Relaxed point defects in Sc2O3 (Ia-3)

Each is one defect in a periodic cell, named by the atoms that it adds and removes. Nearby atoms may have rearranged, and its site needn't be the most stable one. Unless it was free, the lattice is the bulk crystal's, which may come from another functional.

Mo in place of one Sc atom (MoO48Sc31, charge -2, atomic moments summing to 1 μB), loosely relaxed in r2SCAN:
80
Lattice="0 0 -9.8356 0 9.8356 0 9.8356 0 0" pbc="T T T"
Sc 4.897 0.024 -9.807
Sc 7.393 7.039 -9.811
O 3.591 1.375 -9.043
O 6.286 3.628 -8.905
O 1.401 6.237 -8.92
O 8.474 8.563 -8.91
O 8.88 1.422 -8.584
O 0.925 3.551 -8.572
O 3.613 4.001 -8.457
O 5.854 6.315 -8.548
O 3.988 8.445 -8.519
O 1.295 9.014 -8.537
O 6.213 0.947 -8.445
O 8.539 5.846 -8.449
Sc 4.862 2.413 -7.75
Sc 0.136 7.472 -7.682
Sc 7.735 0.007 -7.388
Sc 2.082 4.916 -7.389
Sc 7.013 4.928 -7.384
Sc 9.805 2.484 -7.055
Mo 2.61 9.466 -7.09
Sc 4.884 7.396 -7.008
O 1.26 1.061 -6.405
O 8.513 3.986 -6.305
O 3.601 5.835 -6.328
O 6.238 8.91 -6.33
O 3.929 1.283 -6.243
O 5.819 3.498 -6.213
O 0.829 6.195 -6.233
O 8.862 8.43 -6.226
O 8.442 1.288 -5.894
O 1.386 3.631 -5.86
O 6.307 6.202 -5.855
O 3.743 8.475 -5.576
Sc 2.359 7.108 -5.076
Sc 0.159 9.749 -5.053
Sc 2.471 2.11 -4.953
Sc 4.988 0.044 -4.921
Sc 7.373 2.8 -4.942
Sc 4.897 4.942 -4.926
Sc 9.828 4.898 -4.908
Sc 7.392 7.734 -4.923
O 3.523 3.632 -4
O 8.429 6.199 -3.97
O 6.357 1.312 -3.944
O 1.414 8.533 -3.884
O 0.975 1.387 -3.676
O 8.873 3.509 -3.636
O 1.278 5.867 -3.559
O 4.003 6.301 -3.626
O 5.909 8.455 -3.616
O 3.661 0.969 -3.524
O 6.205 3.994 -3.535
O 8.573 8.886 -3.542
Sc 4.93 2.478 -2.804
Sc 0.002 7.39 -2.809
Sc 2.128 0.014 -2.468
Sc 7.717 4.926 -2.463
Sc 2.808 4.959 -2.505
Sc 7.061 9.827 -2.464
Sc 0.013 2.467 -2.148
Sc 4.924 7.388 -2.131
O 8.554 0.972 -1.421
O 1.28 4.006 -1.429
O 6.208 5.864 -1.39
O 3.641 8.904 -1.391
O 5.871 1.402 -1.294
O 3.983 3.57 -1.319
O 8.889 6.325 -1.291
O 0.94 8.453 -1.279
O 1.385 1.319 -0.985
O 8.442 3.64 -0.953
O 3.525 6.231 -0.945
O 6.327 8.553 -0.934
Sc 9.822 0.031 -0.042
Sc 7.365 2.129 -0.015
Sc 2.464 2.827 -0.025
Sc 4.91 4.935 -0.001
Sc 9.823 4.949 -0.001
Sc 2.478 7.756 0.001

Mo in place of one Sc atom (MoO96Sc63, charge +2, atomic moments summing to 0.9 μB), relaxed in r2SCAN:
160
Lattice="-9.8356 -9.8356 0 -9.8356 0 -9.8356 0 -9.8356 -9.8356" pbc="T T T"
O -11.152 -11.063 -18.837
O -13.811 -13.352 -18.39
O -16.048 -15.691 -18.276
Sc -12.648 -14.749 -17.21
Sc -11.957 -9.84 -17.174
Sc -14.764 -12.3 -16.862
Sc -9.8 -7.358 -16.841
O -13.462 -10.773 -16.153
O -8.543 -8.907 -16.15
O -16.047 -13.814 -16.146
O -10.781 -11.229 -16.08
O -15.69 -18.277 -16.048
O -13.814 -16.146 -16.047
O -18.276 -16.049 -15.691
O -13.365 -13.463 -15.697
O -11.231 -8.546 -15.738
Sc -12.3 -16.862 -14.764
Sc -14.755 -14.755 -14.755
Sc -12.3 -11.953 -14.75
Sc -17.211 -12.648 -14.749
Sc -9.831 -9.843 -14.748
Sc -7.37 -7.731 -14.739
O -13.352 -18.39 -13.81
O -16.146 -16.047 -13.814
O -11.233 -13.469 -13.816
O -8.447 -11.128 -13.818
O -13.356 -8.548 -13.822
O -10.773 -16.154 -13.462
O -15.696 -13.365 -13.463
O -13.817 -11.233 -13.47
O -8.901 -8.448 -13.471
O -10.772 -6.313 -13.468
O -13.463 -15.697 -13.366
O -18.39 -13.811 -13.351
O -8.548 -13.823 -13.356
O -11.125 -10.777 -13.375
O -6.203 -8.898 -13.358
Sc -14.749 -17.211 -12.647
Sc -9.835 -12.298 -12.643
Sc -16.862 -14.764 -12.3
Sc -11.952 -14.75 -12.299
Sc -2.83 -9.871 -12.313
Sc -12.643 -9.836 -12.298
Sc -7.728 -9.839 -12.291
Sc -11.94 -4.932 -12.3
Sc -9.84 -17.174 -11.957
Sc -14.75 -12.3 -11.952
Sc -4.931 -12.301 -11.94
Sc -9.833 -7.381 -11.943
O -11.063 -18.837 -11.151
O -8.546 -15.739 -11.232
O -13.469 -13.817 -11.233
O -16.08 -10.782 -11.229
O -6.2 -10.77 -11.224
O -11.125 -8.896 -11.232
O -8.543 -5.853 -11.224
O -10.777 -13.375 -11.125
O -18.838 -11.152 -11.063
O -8.896 -11.233 -11.125
O -13.818 -8.448 -11.127
O -3.933 -8.44 -11.125
O -5.849 -6.315 -11.123
O -10.764 -3.521 -11.127
O -11.229 -16.08 -10.782
O -16.153 -13.462 -10.773
O -6.313 -13.468 -10.772
O -13.375 -11.126 -10.777
O -3.521 -11.128 -10.765
O -8.438 -8.547 -10.775
O -11.223 -6.2 -10.77
Sc -12.313 -2.83 -9.87
Sc -7.358 -16.841 -9.801
Sc -9.842 -14.748 -9.831
Sc -12.298 -12.643 -9.835
Sc -17.175 -11.958 -9.84
Sc -7.381 -11.943 -9.833
Sc -14.748 -9.831 -9.842
Sc -9.835 -9.836 -9.835
Sc -4.923 -9.84 -9.828
Sc -12.29 -7.729 -9.838
Sc -2.496 -7.714 -9.83
Sc -7.373 -7.028 -9.836
Sc -9.828 -4.924 -9.84
Sc -4.918 -4.918 -9.835
O -8.448 -13.471 -8.901
O -11.233 -11.125 -8.896
O -16.15 -8.543 -8.906
O -6.296 -8.546 -8.894
O -13.358 -6.203 -8.899
O -3.518 -6.21 -8.898
O -8.442 -3.591 -8.889
O -0.833 -8.52 -8.608
O -8.907 -16.15 -8.544
O -13.822 -13.356 -8.548
O -15.738 -11.232 -8.546
O -5.853 -11.224 -8.544
O -10.775 -8.439 -8.546
O -8.894 -6.297 -8.546
O -8.608 -0.834 -8.52
O -11.127 -13.818 -8.447
O -8.546 -10.775 -8.439
O -13.471 -8.902 -8.447
O -3.591 -8.89 -8.442
O -6.201 -5.854 -8.438
O -11.125 -3.933 -8.439
Sc -9.838 -12.291 -7.728
Sc -14.74 -7.371 -7.731
Sc -4.921 -7.372 -7.718
Sc -9.831 -2.497 -7.713
Sc -7.731 -14.74 -7.371
Sc -16.841 -9.8 -7.358
Sc -11.943 -9.833 -7.38
Sc -7.028 -9.836 -7.373
Sc -7.718 -4.922 -7.372
Sc -2.809 -4.908 -7.371
Sc -9.835 -7.373 -7.028
Sc -4.922 -2.461 -7.023
O -13.468 -10.773 -6.313
O -8.546 -8.894 -6.296
O -1.281 -5.86 -6.32
O -11.123 -5.849 -6.315
O -6.208 -3.974 -6.305
O -8.899 -13.358 -6.203
O -10.77 -11.224 -6.2
O -5.854 -8.438 -6.201
O -3.974 -6.306 -6.208
O -8.898 -3.518 -6.209
O -11.224 -8.544 -5.853
O -8.438 -6.202 -5.854
O -3.525 -3.625 -5.857
O -6.319 -1.282 -5.86
O -6.315 -11.123 -5.849
Sc -12.3 -11.941 -4.932
Sc -9.84 -9.829 -4.923
Sc -4.918 -9.836 -4.918
Sc -7.371 -7.719 -4.921
Sc -2.46 -7.024 -4.922
Sc -9.835 -4.918 -4.918
Sc -4.916 -4.917 -4.916
Sc 0 -4.918 -4.918
Sc -7.371 -2.809 -4.907
Sc -4.918 0 -4.918
O -6.306 -6.208 -3.974
O -1.395 -3.623 -3.98
O -8.439 -11.125 -3.933
O -8.889 -8.442 -3.591
O -5.857 -3.525 -3.624
O -3.98 -1.395 -3.623
O -11.127 -10.764 -3.521
O -6.209 -8.898 -3.517
O -3.624 -5.858 -3.525
Sc -9.871 -12.313 -2.83
Sc -4.907 -7.371 -2.809
Sc -7.714 -9.831 -2.497
Sc -7.023 -4.922 -2.461
O -3.622 -3.981 -1.395
O -5.86 -6.319 -1.281
O -8.519 -8.608 -0.833
Sc -4.918 -4.918 0
Mo 0 0 0

Mo in place of one Sc atom (MoO48Sc31, charge +3), loosely relaxed in HSE06:
80
Lattice="0 0 -9.8356 0 9.8356 0 9.8356 0 0" pbc="T T T"
Sc 2.498 2.846 -9.78
Sc 2.509 7.71 -9.835
O 8.55 8.631 -9.091
O 3.556 1.305 -8.902
O 6.321 3.624 -8.907
O 1.379 6.267 -8.891
O 9.091 1.284 -8.635
O 5.853 6.32 -8.561
O 1.202 9.089 -8.555
O 6.266 0.947 -8.458
O 0.936 3.557 -8.532
O 8.538 5.92 -8.454
O 3.915 8.453 -8.542
O 3.628 3.986 -8.439
Sc 4.937 2.479 -7.716
Sc 9.832 7.326 -7.713
Sc 2.12 4.939 -7.359
Sc 7.026 4.935 -7.37
Sc 7.708 0.002 -7.328
Sc 2.843 0.056 -7.34
Sc 0.056 2.499 -6.992
Sc 4.898 7.366 -7.03
O 1.304 0.937 -6.281
O 8.557 3.981 -6.321
O 3.618 5.868 -6.298
O 8.886 8.455 -6.269
O 6.21 8.903 -6.326
O 3.985 1.399 -6.209
O 5.867 3.539 -6.218
O 0.93 6.323 -6.213
O 8.451 1.295 -5.923
O 1.399 3.629 -5.851
O 6.295 6.216 -5.872
O 3.515 8.558 -5.857
Sc -0.001 -0.001 -4.92
Sc 4.917 -0.001 -4.921
Sc 2.478 2.121 -4.899
Sc 7.365 2.807 -4.939
Sc -0.001 4.918 -4.92
Sc 4.917 4.918 -4.92
Sc 2.467 7.027 -4.903
Sc 7.355 7.714 -4.94
O 6.318 1.277 -3.984
O 3.539 3.619 -3.97
O 8.435 6.206 -3.989
O 1.383 8.539 -3.918
O 0.946 1.38 -3.569
O 8.903 3.513 -3.628
O 3.965 6.296 -3.622
O 5.847 8.436 -3.632
O 8.529 8.899 -3.559
O 3.624 0.931 -3.516
O 6.215 3.967 -3.542
O 1.276 5.855 -3.519
Sc 4.935 2.468 -2.811
Sc 9.776 7.337 -2.848
Sc 2.807 4.898 -2.471
Sc 7.713 4.898 -2.481
Sc 2.125 9.833 -2.515
Sc 6.988 9.778 -2.501
Sc 0.002 2.512 -2.129
Sc 4.897 7.357 -2.123
O 1.295 3.915 -1.385
O 6.204 5.848 -1.402
O 3.566 8.888 -1.383
O 8.631 0.742 -1.286
O 5.919 1.383 -1.298
O 3.981 3.517 -1.279
O 8.898 6.278 -1.307
O 0.746 8.552 -1.206
O 8.454 3.567 -0.951
O 3.511 6.21 -0.935
O 6.278 8.53 -0.939
O 1.282 1.202 -0.746
Sc 7.336 6.989 -0.06
Mo 9.833 0.003 -0.002
Sc 7.323 2.125 -0.006
Sc 4.917 4.919 -0.002
Sc 9.833 4.917 -0.001
Sc 4.916 9.834 -0.003

Mo in place of one Sc atom (MoO48Sc31, charge +2, atomic moments summing to 1 μB), relaxed in HSE06:
80
Lattice="0 0 -9.8356 0 9.8356 0 9.8356 0 0" pbc="T T T"
Sc 2.48 2.829 -9.798
O 8.525 8.611 -9.015
O 3.544 1.298 -8.903
O 6.319 3.625 -8.902
O 1.384 6.245 -8.894
O 9.012 1.309 -8.615
O 5.856 6.318 -8.557
O 6.245 0.944 -8.453
O 0.933 3.545 -8.539
O 8.541 5.905 -8.452
O 3.929 8.449 -8.545
O 1.222 9.012 -8.528
O 3.624 3.981 -8.444
Sc 4.929 2.471 -7.723
Sc 0.001 7.344 -7.722
Sc 2.828 0.039 -7.357
Sc 2.114 4.93 -7.366
Sc 7.024 4.932 -7.372
Sc 7.718 9.832 -7.346
Sc 0.039 2.48 -7.009
Sc 4.902 7.37 -7.028
O 1.298 0.934 -6.293
O 8.553 3.978 -6.322
O 3.62 5.864 -6.302
O 6.209 8.9 -6.322
O 3.98 1.393 -6.213
O 5.863 3.535 -6.217
O 0.934 6.319 -6.213
O 8.89 8.45 -6.247
O 8.448 1.294 -5.908
O 1.392 3.625 -5.857
O 6.299 6.214 -5.867
O 3.515 8.553 -5.859
Sc 4.916 -0.001 -4.92
Sc 9.834 0 -4.921
Sc 2.47 2.115 -4.909
Sc 7.369 2.81 -4.934
Sc 4.916 4.917 -4.92
Sc 9.834 4.918 -4.92
Sc 2.464 7.025 -4.906
Sc 7.363 7.719 -4.932
O 6.317 1.281 -3.981
O 3.533 3.621 -3.974
O 8.441 6.21 -3.983
O 1.385 8.542 -3.932
O 0.943 1.385 -3.593
O 8.899 3.516 -3.627
O 3.97 6.3 -3.624
O 5.853 8.441 -3.628
O 3.623 0.935 -3.519
O 6.213 3.971 -3.538
O 1.28 5.856 -3.519
O 8.536 8.9 -3.548
Sc 4.93 2.466 -2.812
Sc 9.795 7.354 -2.831
Sc 2.115 0.002 -2.494
Sc 2.809 4.904 -2.468
Sc 7.718 4.905 -2.474
Sc 7.005 9.796 -2.484
Sc 9.832 2.491 -2.119
Sc 4.904 7.363 -2.118
O 1.293 3.929 -1.389
O 6.209 5.854 -1.396
O 3.59 8.892 -1.387
O 8.61 0.823 -1.312
O 5.904 1.386 -1.297
O 3.977 3.516 -1.284
O 8.899 6.29 -1.301
O 0.822 8.525 -1.226
O 8.449 3.59 -0.947
O 3.515 6.21 -0.938
O 6.289 8.537 -0.938
O 1.309 1.224 -0.825
Mo -0.001 0 -0.002
Sc 4.917 0 -0.002
Sc 7.342 2.116 -0.001
Sc -0.001 4.917 -0.003
Sc 4.916 4.917 -0.003
Sc 7.353 7.007 -0.042
Sc 2.49 7.719 -0.005

Mo in place of one Sc atom (MoO48Sc31, charge +1, atomic moments summing to 1.9 μB), loosely relaxed in HSE06:
80
Lattice="0 0 -9.8356 0 9.8356 0 9.8356 0 0" pbc="T T T"
Sc 7.364 2.106 -9.828
Sc 2.466 2.819 -9.824
O 3.537 1.296 -8.902
O 6.316 3.62 -8.904
O 1.384 6.236 -8.899
O 8.464 8.561 -8.925
O 8.964 1.323 -8.58
O 6.226 0.941 -8.45
O 0.934 3.536 -8.546
O 5.851 6.315 -8.549
O 3.938 8.446 -8.547
O 1.226 8.977 -8.496
O 3.625 3.982 -8.445
O 8.539 5.87 -8.448
Sc 4.923 2.464 -7.729
Sc 9.821 7.355 -7.729
Sc 2.818 0.025 -7.371
Sc 2.106 4.927 -7.374
Sc 7.019 4.922 -7.376
Sc 7.725 9.822 -7.363
Sc 0.023 2.47 -7.018
Sc 4.904 7.373 -7.024
O 1.293 0.936 -6.307
O 8.548 3.978 -6.318
O 3.62 5.86 -6.306
O 6.204 8.896 -6.317
O 3.978 1.391 -6.216
O 5.857 3.529 -6.214
O 0.934 6.315 -6.211
O 8.893 8.441 -6.219
O 8.45 1.292 -5.886
O 1.394 3.625 -5.859
O 6.304 6.21 -5.863
O 3.515 8.551 -5.861
Sc -0.001 -0.001 -4.92
Sc 4.916 -0.001 -4.92
Sc 2.466 2.11 -4.915
Sc 7.376 2.809 -4.931
Sc -0.001 4.917 -4.921
Sc 4.917 4.918 -4.921
Sc 2.458 7.026 -4.911
Sc 7.367 7.725 -4.925
O 6.318 1.284 -3.979
O 3.53 3.625 -3.978
O 8.44 6.21 -3.981
O 1.385 8.543 -3.955
O 0.939 1.394 -3.621
O 8.899 3.52 -3.629
O 3.976 6.305 -3.626
O 5.855 8.444 -3.625
O 3.63 0.939 -3.523
O 6.213 3.974 -3.534
O 1.285 5.857 -3.523
O 8.54 8.899 -3.534
Sc 4.929 2.461 -2.815
Sc 9.811 7.366 -2.823
Sc 2.109 0.014 -2.478
Sc 2.813 4.912 -2.464
Sc 7.726 4.909 -2.466
Sc 7.015 9.809 -2.469
Sc 0.013 2.48 -2.111
Sc 4.91 7.372 -2.112
O 1.293 3.966 -1.392
O 6.207 5.853 -1.396
O 3.606 8.894 -1.391
O 8.607 0.858 -1.345
O 5.896 1.39 -1.293
O 3.982 3.521 -1.29
O 8.9 6.299 -1.296
O 0.87 8.512 -1.26
O 1.369 1.273 -0.916
O 8.449 3.598 -0.943
O 3.517 6.214 -0.937
O 6.297 8.539 -0.938
Sc 4.916 0 -0.003
Mo 9.834 0 -0.002
Sc 4.917 4.918 -0.002
Sc 9.833 4.918 -0.002
Sc 7.367 7.015 -0.017
Sc 2.47 7.73 -0.011

Mo in place of one Sc atom (MoO48Sc31, atomic moments summing to 2.8 μB), loosely relaxed in HSE06:
80
Lattice="0 0 -9.8356 0 9.8356 0 9.8356 0 0" pbc="T T T"
Sc 2.456 2.811 -9.834
O 3.523 1.29 -8.903
O 6.307 3.627 -8.9
O 1.391 6.206 -8.9
O 8.442 8.546 -8.885
O 8.881 1.393 -8.549
O 0.935 3.525 -8.546
O 8.543 5.857 -8.45
O 5.854 6.31 -8.547
O 3.978 8.445 -8.547
O 6.207 0.937 -8.445
O 3.624 3.979 -8.446
O 1.288 8.882 -8.445
Sc 4.915 2.456 -7.737
Sc 0 7.373 -7.733
Sc 2.809 0.002 -7.383
Sc 2.102 4.917 -7.38
Sc 7.021 4.92 -7.382
Sc 7.73 9.834 -7.375
Sc 0.003 2.454 -7.027
Sc 4.916 7.38 -7.026
O 1.29 0.934 -6.315
O 8.543 3.979 -6.315
O 3.624 5.858 -6.31
O 6.209 8.898 -6.309
O 3.978 1.389 -6.214
O 5.855 3.527 -6.214
O 0.936 6.308 -6.212
O 8.897 8.442 -6.209
O 8.444 1.293 -5.86
O 1.389 3.625 -5.86
O 6.307 6.211 -5.858
O 3.523 8.542 -5.859
Sc 9.833 0 -4.922
Sc 2.456 2.101 -4.924
Sc 7.378 2.814 -4.922
Sc 4.916 4.917 -4.919
Sc 9.834 4.918 -4.921
Sc 2.454 7.022 -4.917
Sc 7.377 7.734 -4.919
Sc 4.916 9.834 -4.92
O 6.309 1.292 -3.982
O 3.524 3.624 -3.983
O 8.444 6.211 -3.98
O 1.387 8.544 -3.981
O 0.937 1.391 -3.632
O 8.899 3.527 -3.628
O 3.979 6.308 -3.628
O 5.856 8.445 -3.626
O 3.624 0.937 -3.531
O 6.209 3.978 -3.53
O 1.29 5.854 -3.526
O 8.544 8.899 -3.526
Sc 4.917 2.457 -2.816
Sc 9.832 7.379 -2.811
Sc 2.814 4.918 -2.457
Sc 7.731 4.917 -2.461
Sc 2.104 9.834 -2.464
Sc 7.025 9.832 -2.458
Sc 9.834 2.461 -2.107
Sc 4.916 7.378 -2.104
O 8.545 0.953 -1.395
O 1.292 3.977 -1.393
O 6.211 5.857 -1.393
O 3.628 8.899 -1.393
O 5.855 1.39 -1.296
O 3.978 3.523 -1.294
O 8.897 6.309 -1.293
O 0.951 8.443 -1.291
O 1.393 1.289 -0.955
O 8.443 3.628 -0.94
O 3.527 6.21 -0.938
O 6.309 8.545 -0.939
Mo -0.001 0 -0.002
Sc 4.918 0.001 -0.001
Sc 7.371 2.104 -0.002
Sc 0.001 4.917 -0.004
Sc 4.916 4.917 -0.004
Sc 7.377 7.027 -0.006
Sc 2.46 7.731 -0.004

Mo in place of one Sc atom (MoO48Sc31, charge -1, atomic moments summing to 2 μB), relaxed in HSE06:
80
Lattice="0 0 -9.8356 0 9.8356 0 9.8356 0 0" pbc="T T T"
Mo 0.086 0.086 -9.751
Sc 2.396 2.763 -9.798
Sc 7.389 7.048 -9.831
O 3.568 1.294 -8.93
O 6.295 3.629 -8.9
O 1.389 6.191 -8.908
O 8.446 8.557 -8.85
O 3.983 8.454 -8.554
O 8.785 1.448 -8.527
O 0.908 3.569 -8.544
O 8.531 5.857 -8.453
O 5.851 6.315 -8.546
O 6.19 0.929 -8.449
O 3.612 3.967 -8.44
O 1.309 8.785 -8.39
Sc 4.916 2.452 -7.74
Sc 9.824 7.368 -7.724
Sc 2.762 0.039 -7.441
Sc 7.72 0.001 -7.382
Sc 2.097 4.916 -7.385
Sc 7.022 4.915 -7.381
Sc 0.038 2.397 -7.075
Sc 4.904 7.39 -7.027
O 1.293 0.909 -6.269
O 8.543 3.978 -6.316
O 3.623 5.857 -6.312
O 6.203 8.895 -6.308
O 3.966 1.397 -6.225
O 5.856 3.526 -6.214
O 0.937 6.296 -6.208
O 8.887 8.435 -6.192
O 8.454 1.284 -5.854
O 1.396 3.613 -5.87
O 6.305 6.21 -5.856
O 3.521 8.544 -5.86
Sc 4.908 0 -4.933
Sc 2.452 2.098 -4.921
Sc 7.389 2.81 -4.933
Sc 4.915 4.916 -4.922
Sc 9.834 4.905 -4.928
Sc 2.457 7.023 -4.922
Sc 7.376 7.729 -4.914
Sc 9.832 9.829 -4.914
O 6.314 1.292 -3.986
O 3.525 3.624 -3.981
O 8.449 6.211 -3.978
O 1.384 8.532 -3.981
O 0.928 1.39 -3.647
O 8.894 3.529 -3.634
O 3.981 6.305 -3.627
O 5.859 8.45 -3.627
O 3.629 0.938 -3.542
O 6.209 3.982 -3.533
O 1.291 5.852 -3.523
O 8.546 8.893 -3.515
Sc 4.915 2.457 -2.815
Sc 0.005 7.39 -2.789
Sc 7.728 4.924 -2.461
Sc 2.113 9.825 -2.47
Sc 7.047 0.007 -2.448
Sc 2.809 4.905 -2.448
Sc 0 2.456 -2.116
Sc 4.923 7.378 -2.109
O 8.556 0.987 -1.39
O 1.283 3.984 -1.383
O 6.21 5.86 -1.388
O 3.645 8.887 -1.403
O 5.856 1.385 -1.305
O 3.977 3.522 -1.293
O 8.892 6.322 -1.291
O 0.987 8.447 -1.281
O 1.447 1.31 -1.052
O 8.434 3.646 -0.951
O 3.529 6.203 -0.943
O 6.321 8.547 -0.945
Sc 7.368 2.114 -0.013
Sc 4.904 4.91 -0.002
Sc 9.828 4.924 -0.005
Sc 2.455 7.721 -0.001
Sc 4.922 9.833 -0.009

W in place of one Sc atom (O48Sc31W, charge +3), loosely relaxed in r2SCAN:
80
Lattice="0 0 -9.8356 0 9.8356 0 9.8356 0 0" pbc="T T T"
O 6.311 3.641 -8.891
O 1.384 6.263 -8.873
O 8.501 8.553 -8.893
O 3.378 1.18 -8.745
O 8.892 1.395 -8.556
O 0.925 3.556 -8.561
O 5.831 6.345 -8.554
O 3.913 8.542 -8.465
O 6.179 0.95 -8.449
O 3.626 3.931 -8.45
O 8.534 5.869 -8.431
O 1.411 9.019 -8.339
Sc 4.963 2.508 -7.727
Sc 9.797 7.333 -7.701
W 2.834 0.005 -7.372
Sc 7.728 0 -7.38
Sc 2.113 4.915 -7.379
Sc 7.029 4.919 -7.38
Sc 9.796 2.504 -7.06
Sc 4.96 7.328 -7.028
O 1.405 0.822 -6.415
O 3.918 1.299 -6.289
O 8.532 3.968 -6.325
O 3.624 5.903 -6.311
O 6.178 8.886 -6.31
O 5.833 3.496 -6.204
O 0.925 6.278 -6.2
O 8.891 8.439 -6.203
O 3.376 8.655 -6.009
O 8.501 1.282 -5.867
O 1.383 3.571 -5.885
O 6.31 6.193 -5.866
Sc 4.984 0.011 -4.875
Sc 2.462 2.133 -4.875
Sc 7.39 2.798 -4.918
Sc 4.917 4.921 -4.911
Sc 9.823 4.896 -4.912
Sc 2.405 6.984 -4.893
Sc 7.384 7.703 -4.918
Sc 9.804 9.796 -4.879
O 6.318 1.273 -3.993
O 3.522 3.625 -3.986
O 8.45 6.202 -3.977
O 1.414 8.537 -3.977
O 0.956 1.39 -3.669
O 3.648 0.934 -3.553
O 8.887 3.513 -3.638
O 3.966 6.319 -3.637
O 5.854 8.45 -3.634
O 6.202 3.97 -3.534
O 1.288 5.845 -3.534
O 8.557 8.888 -3.522
Sc 4.923 2.472 -2.805
Sc 0 7.359 -2.789
Sc 2.131 0 -2.463
Sc 7.049 0 -2.46
Sc 2.807 4.917 -2.463
Sc 7.717 4.918 -2.461
Sc 0 2.477 -2.134
Sc 4.921 7.365 -2.12
O 8.559 0.948 -1.401
O 1.289 3.99 -1.387
O 6.201 5.867 -1.389
O 3.646 8.903 -1.366
O 5.853 1.39 -1.288
O 3.966 3.517 -1.285
O 8.889 6.321 -1.285
O 0.957 8.446 -1.254
O 1.413 1.294 -0.947
O 8.451 3.634 -0.947
O 3.521 6.211 -0.938
O 6.317 8.561 -0.928
Sc 9.805 0.038 -0.042
Sc 7.386 2.133 -0.005
Sc 2.405 2.847 -0.03
Sc 4.92 4.915 -0.012
Sc 9.821 4.939 -0.009
Sc 7.392 7.036 -0.006
Sc 2.461 7.702 -0.047
Sc 4.984 9.829 -0.048

W in place of one Sc atom (O48Sc31W, charge +1, atomic moments summing to 1.9 μB), loosely relaxed in r2SCAN:
80
Lattice="0 0 -9.8356 0 9.8356 0 9.8356 0 0" pbc="T T T"
Sc 7.366 2.11 -9.821
Sc 2.461 2.808 -9.825
O 3.53 1.293 -8.904
O 6.315 3.627 -8.898
O 1.39 6.226 -8.899
O 8.452 8.595 -8.921
O 8.925 1.338 -8.557
O 0.933 3.528 -8.55
O 5.855 6.317 -8.554
O 3.941 8.442 -8.551
O 3.622 3.976 -8.451
O 1.245 8.965 -8.49
O 6.206 0.945 -8.441
O 8.544 5.88 -8.443
Sc 4.917 2.467 -7.72
Sc 9.831 7.361 -7.734
Sc 2.816 0.028 -7.371
Sc 2.108 4.922 -7.381
Sc 7.024 4.925 -7.374
Sc 7.7 0.002 -7.346
Sc 0.015 2.468 -7.025
Sc 4.903 7.37 -7.033
O 1.288 0.936 -6.307
O 8.549 3.979 -6.317
O 3.623 5.856 -6.313
O 6.195 8.889 -6.313
O 3.975 1.396 -6.207
O 5.858 3.528 -6.209
O 0.933 6.319 -6.214
O 8.89 8.445 -6.223
O 8.443 1.29 -5.875
O 1.392 3.629 -5.863
O 6.305 6.209 -5.862
O 3.515 8.553 -5.863
Sc 4.918 0.001 -4.92
Sc 9.835 0 -4.918
Sc 2.462 2.118 -4.915
Sc 7.372 2.809 -4.925
Sc -0.001 4.917 -4.919
Sc 4.917 4.918 -4.921
Sc 2.462 7.024 -4.917
Sc 7.372 7.719 -4.925
O 6.32 1.282 -3.977
O 3.53 3.627 -3.978
O 8.441 6.206 -3.979
O 1.392 8.542 -3.966
O 0.943 1.392 -3.618
O 8.899 3.516 -3.627
O 3.975 6.307 -3.63
O 5.857 8.439 -3.633
O 3.638 0.946 -3.528
O 6.212 3.979 -3.528
O 1.285 5.858 -3.523
O 8.545 8.9 -3.532
Sc 4.931 2.463 -2.809
Sc 9.817 7.367 -2.816
Sc 2.806 4.908 -2.467
Sc 7.727 4.913 -2.46
Sc 2.131 9.834 -2.496
Sc 7.017 9.808 -2.47
Sc 0.001 2.474 -2.108
Sc 4.917 7.369 -2.118
O 8.589 0.87 -1.35
O 1.288 3.955 -1.396
O 6.211 5.858 -1.391
O 3.625 8.891 -1.401
O 5.891 1.392 -1.288
O 3.979 3.519 -1.287
O 8.901 6.308 -1.29
O 0.909 8.496 -1.283
O 1.38 1.239 -0.919
O 8.443 3.609 -0.941
O 3.517 6.207 -0.944
O 6.304 8.543 -0.937
W 9.834 -0.001 -0.002
Sc 4.917 4.918 -0.002
Sc 9.833 4.917 -0.002
Sc 7.372 7.026 -0.016
Sc 2.469 7.725 -0.019
Sc 4.916 9.834 -0.003
